Relaxed structures from a DFT study of a free-standing 0.43 nm diameter [111] nanowire of RuSi (Pm-3m); 6 atoms per repeat

They can include metastable forms, forms that only their symmetry keeps from distorting, and reference structures, such as a clean host or a free molecule. Many lattices were held, and may come from another functional.

A wire (3 Ru and 3 Si atoms), relaxed in PBEsol:
6
Lattice="5.0503 0 0 0 13.7 0 0 -6.85 11.8645" pbc="T F F"
Ru 0 3.425 4.685
Si 2.525 3.425 4.68
Ru 1.684 2.344 6.556
Si 4.209 2.34 6.559
Si 0.842 4.51 6.559
Ru 3.367 4.506 6.556

A wire (3 Ru and 3 Si atoms), relaxed in r2SCAN:
6
Lattice="5.0503 0 0 0 13.7 0 0 -6.85 11.8645" pbc="T F F"
Ru 0 3.425 4.665
Si 2.525 3.425 4.703
Si 4.208 2.36 6.547
Si 0.842 4.49 6.547
Ru 1.683 2.328 6.566
Ru 3.367 4.522 6.566

A wire (3 Ru and 3 Si atoms, net moment 1.7 μB), relaxed in r2SCAN:
6
Lattice="5.0503 0 0 0 13.7 0 0 -6.85 11.8645" pbc="T F F"
Ru 0 3.425 4.677
Si 2.525 3.425 4.678
Ru 1.683 2.338 6.56
Si 4.208 2.339 6.559
Si 0.842 4.511 6.559
Ru 3.367 4.512 6.56
